Relaxed structures: Fm-3m NdSe(100) on Pnma PtSi(100)

6 cells of NdSe(100) on 5 of PtSi(100), with [001] along [001]; the film is strained by +0.9% and −0.4% in the plane and +0.2% along its normal. The learned potential PET-MAD placed the film on the substrate, for up to three pairs of terminations. DFT then relaxed up to 6 Å on each side of the interface, with the rest of the substrate held and the rest of the film rigid, and the same atoms of each slab alone.

The interface (24 Nd, 50 Pt, 24 Se and 50 Si atoms), relaxed in r2SCAN+rVV10:
148
Lattice="0 5.9317 0 -18.0307 0 0 0 0 38.4" pbc="T T F"
Si -17.138 0.511 6.668
Si -13.532 0.511 6.668
Si -9.926 0.511 6.668
Si -6.319 0.511 6.668
Si -2.713 0.511 6.668
Pt -15.335 1.81 7.484
Pt -11.729 1.81 7.484
Pt -8.123 1.81 7.484
Pt -4.517 1.81 7.484
Pt -0.911 1.81 7.484
Pt -17.136 4.213 7.591
Pt -13.53 4.213 7.591
Pt -9.924 4.213 7.591
Pt -6.318 4.213 7.591
Pt -2.712 4.213 7.591
Si -15.331 5.472 8.432
Si -11.725 5.472 8.432
Si -8.119 5.472 8.432
Si -4.513 5.472 8.432
Si -0.907 5.472 8.432
Si -17.134 2.467 9.265
Si -13.527 2.467 9.265
Si -9.921 2.467 9.265
Si -6.315 2.467 9.265
Si -2.709 2.467 9.265
Pt -15.332 1.109 10.321
Pt -11.726 1.109 10.321
Pt -8.12 1.109 10.321
Pt -4.513 1.109 10.321
Pt -0.907 1.109 10.321
Pt -17.136 4.755 10.41
Pt -13.53 4.755 10.41
Pt -9.924 4.755 10.41
Pt -6.318 4.755 10.41
Pt -2.712 4.755 10.41
Si -15.331 3.408 11.285
Si -11.725 3.408 11.285
Si -8.119 3.408 11.285
Si -4.513 3.408 11.285
Si -0.907 3.408 11.285
Si -17.129 0.491 12.151
Si -13.523 0.491 12.151
Si -9.917 0.491 12.151
Si -6.311 0.491 12.151
Si -2.705 0.491 12.151
Pt -15.326 1.819 13.117
Pt -11.72 1.819 13.117
Pt -8.114 1.819 13.117
Pt -4.508 1.819 13.117
Pt -0.901 1.819 13.117
Pt -17.129 4.113 13.174
Pt -13.523 4.113 13.174
Pt -9.917 4.113 13.174
Pt -6.311 4.113 13.174
Pt -2.705 4.113 13.174
Si -15.326 5.441 14.141
Si -11.72 5.441 14.141
Si -8.114 5.441 14.141
Si -4.508 5.441 14.141
Si -0.901 5.441 14.141
Si -17.115 2.521 14.987
Si -13.54 2.521 14.987
Si -9.932 2.518 14.973
Si -6.312 2.507 14.969
Si -2.692 2.517 14.973
Pt -15.328 1.198 15.894
Pt -11.735 1.195 15.884
Pt -8.128 1.193 15.87
Pt -4.497 1.193 15.87
Pt -0.89 1.195 15.884
Pt -9.918 4.839 15.929
Pt -6.312 4.82 15.89
Pt -2.706 4.839 15.93
Pt -17.104 4.828 15.957
Pt -13.55 4.828 15.957
Si -8.152 3.447 16.986
Si -4.47 3.446 16.986
Si -11.717 3.489 16.959
Si -0.904 3.489 16.959
Si -15.326 3.463 17.07
Si -17.111 0.506 17.84
Si -13.536 0.506 17.84
Si -9.886 0.489 17.791
Si -6.309 0.472 17.758
Si -2.73 0.488 17.793
Pt -6.308 4.037 18.614
Pt -8.076 1.711 18.731
Pt -4.54 1.711 18.731
Pt -11.694 1.793 18.714
Pt -0.922 1.793 18.714
Pt -15.323 1.739 18.785
Pt -17.2 4.139 18.784
Pt -13.445 4.14 18.785
Pt -9.951 4.14 18.759
Pt -2.663 4.139 18.76
Si -8.027 5.346 19.548
Si -4.589 5.345 19.548
Si -15.323 5.347 19.647
Si -11.661 5.552 19.635
Si -0.953 5.551 19.635
Nd -12.343 3.188 21.388
Nd -6.307 3.193 21.371
Nd -0.27 3.188 21.387
Nd -9.409 0.278 21.792
Nd -3.206 0.281 21.79
Nd -15.323 0.404 22.34
Se -12.402 0.274 22.516
Se -6.307 0.279 22.451
Se -0.213 0.274 22.515
Se -9.365 3.225 22.462
Se -3.249 3.226 22.462
Se -15.322 3.318 22.492
Se -9.314 0.301 25.274
Nd -6.306 0.306 25.341
Se -3.299 0.302 25.274
Se -12.322 3.275 25.33
Se -6.306 3.27 25.324
Se -0.291 3.275 25.33
Se -15.322 0.317 25.396
Nd -12.309 0.309 25.424
Nd -0.304 0.309 25.424
Nd -15.322 3.289 25.4
Nd -9.319 3.267 25.363
Nd -3.293 3.267 25.363
Se -12.318 0.304 28.336
Se -6.308 0.304 28.336
Se -0.298 0.304 28.336
Se -15.323 3.27 28.336
Se -9.313 3.27 28.336
Se -3.303 3.27 28.336
Nd -15.322 0.305 28.378
Nd -9.312 0.305 28.378
Nd -3.302 0.305 28.378
Nd -12.317 3.271 28.378
Nd -6.307 3.271 28.378
Nd -0.297 3.271 28.378
Nd -12.322 0.309 31.246
Nd -6.311 0.309 31.246
Nd -0.301 0.309 31.246
Nd -15.327 3.275 31.246
Nd -9.316 3.275 31.246
Nd -3.306 3.275 31.246
Se -15.326 0.309 31.567
Se -9.316 0.309 31.567
Se -3.305 0.309 31.567
Se -12.321 3.275 31.567
Se -6.311 3.275 31.567
Se -0.3 3.275 31.567

The strained slab of Fm-3m NdSe(100) alone (24 Nd and 24 Se atoms), relaxed in r2SCAN+rVV10:
48
Lattice="0 5.9317 0 -18.0307 0 0 0 0 23.04" pbc="T T F"
Se -12.316 0.369 6.887
Se -6.305 0.369 6.887
Se -0.295 0.369 6.886
Se -15.321 3.335 6.887
Se -9.31 3.335 6.886
Se -3.3 3.335 6.886
Nd -15.321 0.369 7.262
Nd -9.311 0.369 7.262
Nd -3.3 0.37 7.262
Nd -12.315 3.335 7.262
Nd -6.305 3.335 7.262
Nd -0.295 3.335 7.262
Nd -12.314 0.367 9.955
Nd -6.304 0.367 9.954
Nd -0.294 0.367 9.954
Nd -15.319 3.333 9.955
Nd -9.309 3.333 9.954
Nd -3.299 3.333 9.954
Se -15.319 0.367 10.121
Se -9.309 0.367 10.121
Se -3.299 0.367 10.121
Se -12.314 3.333 10.121
Se -6.304 3.333 10.121
Se -0.294 3.333 10.121
Se -12.314 0.364 13.014
Se -6.303 0.364 13.014
Se -0.293 0.364 13.014
Se -15.319 3.33 13.014
Se -9.309 3.33 13.014
Se -3.298 3.33 13.014
Nd -15.318 0.364 13.056
Nd -9.307 0.364 13.056
Nd -3.297 0.364 13.056
Nd -12.312 3.33 13.056
Nd -6.302 3.33 13.056
Nd -0.292 3.33 13.056
Nd -12.317 0.369 15.924
Nd -6.307 0.369 15.924
Nd -0.296 0.369 15.924
Nd -15.322 3.334 15.924
Nd -9.312 3.334 15.924
Nd -3.302 3.334 15.924
Se -15.321 0.369 16.245
Se -9.311 0.369 16.245
Se -3.301 0.369 16.245
Se -12.316 3.334 16.245
Se -6.306 3.334 16.245
Se -0.296 3.334 16.245
